Relaxed structures from a DFT study of atomic O adsorbed on bare Rh(111)

They can include metastable forms and reference structures, such as a clean host or a free molecule. Learned potentials proposed many of the starting structures, and made any amorphous part.

A slab (ORh64), relaxed in rev-vdW-DF2 with the first 32 atoms held:
65
Lattice="10.7806 0 0 -5.3903 9.3363 0 0 0 23.1426" pbc="T T F"
Rh 0 1.556 5.031
Rh 2.696 1.556 5.031
Rh 5.39 1.556 5.031
Rh 8.086 1.556 5.031
Rh -1.347 3.89 5.031
Rh 1.347 3.89 5.031
Rh 4.043 3.89 5.031
Rh 6.737 3.89 5.031
Rh -2.696 6.224 5.031
Rh 0 6.224 5.031
Rh 2.696 6.224 5.031
Rh 5.39 6.224 5.031
Rh -4.043 8.559 5.031
Rh -1.347 8.559 5.031
Rh 1.347 8.559 5.031
Rh 4.043 8.559 5.031
Rh 1.347 0.778 7.232
Rh 4.043 0.778 7.232
Rh 6.737 0.778 7.232
Rh 9.433 0.778 7.232
Rh 0 3.112 7.232
Rh 2.696 3.112 7.232
Rh 5.39 3.112 7.232
Rh 8.086 3.112 7.232
Rh -1.347 5.447 7.232
Rh 1.347 5.447 7.232
Rh 4.043 5.447 7.232
Rh 6.738 5.447 7.232
Rh -2.696 7.78 7.232
Rh 0 7.78 7.232
Rh 2.696 7.78 7.232
Rh 5.39 7.78 7.232
Rh -0.005 0.017 9.414
Rh 2.687 0.004 9.395
Rh 5.384 0.004 9.393
Rh 8.082 0.004 9.396
Rh -1.35 2.338 9.391
Rh 1.341 2.338 9.389
Rh 4.035 2.339 9.395
Rh 6.735 2.336 9.394
Rh -2.689 4.665 9.411
Rh -0.006 4.668 9.391
Rh 2.679 4.665 9.414
Rh 5.386 4.673 9.397
Rh -1.351 7.004 9.394
Rh 1.342 7.003 9.396
Rh 4.04 7.004 9.394
Rh 6.731 7.003 9.397
Rh -0.001 1.539 11.646
Rh 2.736 1.533 11.561
Rh 8.031 1.537 11.559
Rh 5.384 1.565 11.559
Rh 1.362 3.9 11.646
Rh 4.027 3.894 11.561
Rh 6.739 3.893 11.561
Rh -2.698 6.222 11.561
Rh 2.684 6.22 11.558
Rh 5.384 6.228 11.564
Rh -0.011 6.28 11.559
Rh -4.054 8.57 11.561
Rh -1.358 8.56 11.559
Rh 1.35 8.557 11.56
Rh 4.041 8.57 11.558
Rh -1.382 3.91 11.653
O -0.02 3.124 12.859

A slab (ORh64), relaxed in vdW-DF2 with the first 32 atoms held:
65
Lattice="11.1738 0 0 -5.5869 9.6768 0 0 0 23.9867" pbc="T T F"
Rh 0 1.612 5.214
Rh 2.794 1.612 5.214
Rh 5.587 1.612 5.214
Rh 8.381 1.612 5.214
Rh -1.396 4.032 5.214
Rh 1.396 4.032 5.214
Rh 4.19 4.032 5.214
Rh 6.983 4.032 5.214
Rh -2.794 6.451 5.214
Rh 0 6.451 5.214
Rh 2.794 6.451 5.214
Rh 5.587 6.451 5.214
Rh -4.19 8.871 5.214
Rh -1.396 8.871 5.214
Rh 1.396 8.871 5.214
Rh 4.19 8.871 5.214
Rh 1.396 0.806 7.495
Rh 4.19 0.806 7.495
Rh 6.983 0.806 7.495
Rh 9.777 0.806 7.495
Rh 0 3.226 7.495
Rh 2.794 3.226 7.495
Rh 5.587 3.226 7.495
Rh 8.381 3.226 7.495
Rh -1.396 5.645 7.495
Rh 1.396 5.645 7.495
Rh 4.19 5.645 7.495
Rh 6.983 5.645 7.495
Rh -2.794 8.064 7.495
Rh 0 8.064 7.495
Rh 2.794 8.064 7.495
Rh 5.587 8.064 7.495
Rh 2.784 0.004 9.732
Rh 5.58 0.004 9.728
Rh 8.379 0.005 9.734
Rh -1.397 2.425 9.733
Rh 1.388 2.424 9.73
Rh 4.182 2.425 9.732
Rh 6.982 2.422 9.73
Rh -0.005 4.836 9.733
Rh 5.583 4.843 9.735
Rh -1.4 7.257 9.73
Rh 1.392 7.256 9.734
Rh 4.189 7.258 9.731
Rh 6.977 7.258 9.735
Rh -0.005 0.02 9.754
Rh -2.785 4.834 9.752
Rh 2.774 4.833 9.754
Rh 2.848 1.582 11.978
Rh 5.582 1.625 11.978
Rh 8.313 1.587 11.977
Rh 4.172 4.036 11.983
Rh 6.985 4.034 11.982
Rh -2.795 6.449 11.982
Rh 2.782 6.444 11.978
Rh -0.011 6.523 11.977
Rh 5.579 6.456 11.982
Rh -4.204 8.885 11.983
Rh -1.409 8.869 11.978
Rh 1.399 8.869 11.979
Rh 4.19 8.884 11.978
Rh -0.001 1.552 12.094
Rh -1.471 4.075 12.104
Rh 1.449 4.063 12.094
O -0.02 3.237 13.229

A slab (ORh64), relaxed in RPBE with the first 32 atoms held:
65
Lattice="10.8985 0 0 -5.4492 9.4384 0 0 0 23.3956" pbc="T T F"
Rh 0 1.573 5.086
Rh 2.725 1.573 5.086
Rh 5.449 1.573 5.086
Rh 8.174 1.573 5.086
Rh -1.362 3.933 5.086
Rh 1.362 3.933 5.086
Rh 4.087 3.933 5.086
Rh 6.811 3.933 5.086
Rh -2.725 6.292 5.086
Rh 0 6.292 5.086
Rh 2.725 6.292 5.086
Rh 5.449 6.292 5.086
Rh -4.087 8.652 5.086
Rh -1.362 8.652 5.086
Rh 1.362 8.652 5.086
Rh 4.087 8.652 5.086
Rh 1.362 0.786 7.311
Rh 4.087 0.786 7.311
Rh 6.811 0.786 7.311
Rh 9.536 0.786 7.311
Rh 0 3.146 7.311
Rh 2.725 3.146 7.311
Rh 5.449 3.146 7.311
Rh 8.174 3.146 7.311
Rh -1.362 5.506 7.311
Rh 1.362 5.506 7.311
Rh 4.087 5.506 7.311
Rh 6.811 5.506 7.311
Rh -2.725 7.865 7.311
Rh 0 7.865 7.311
Rh 2.725 7.865 7.311
Rh 5.449 7.865 7.311
Rh -0.005 0.018 9.515
Rh 2.716 0.004 9.494
Rh 5.443 0.004 9.49
Rh 8.171 0.005 9.495
Rh -1.365 2.364 9.49
Rh 1.355 2.363 9.488
Rh 4.079 2.365 9.494
Rh 6.809 2.361 9.493
Rh -2.718 4.716 9.512
Rh -0.006 4.719 9.49
Rh 2.707 4.715 9.515
Rh 5.444 4.724 9.497
Rh -1.366 7.08 9.493
Rh 1.357 7.079 9.495
Rh 4.084 7.08 9.494
Rh 6.804 7.08 9.497
Rh 2.77 1.547 11.683
Rh 5.443 1.583 11.681
Rh 8.114 1.552 11.681
Rh 4.068 3.936 11.683
Rh 6.814 3.936 11.684
Rh -2.726 6.288 11.684
Rh 2.712 6.286 11.68
Rh 5.442 6.296 11.687
Rh -0.011 6.354 11.681
Rh 1.365 8.65 11.682
Rh -4.1 8.667 11.683
Rh -1.374 8.653 11.681
Rh 4.085 8.666 11.68
Rh -0.001 1.558 11.778
Rh 1.375 3.941 11.778
Rh -1.395 3.952 11.785
O -0.021 3.158 12.995
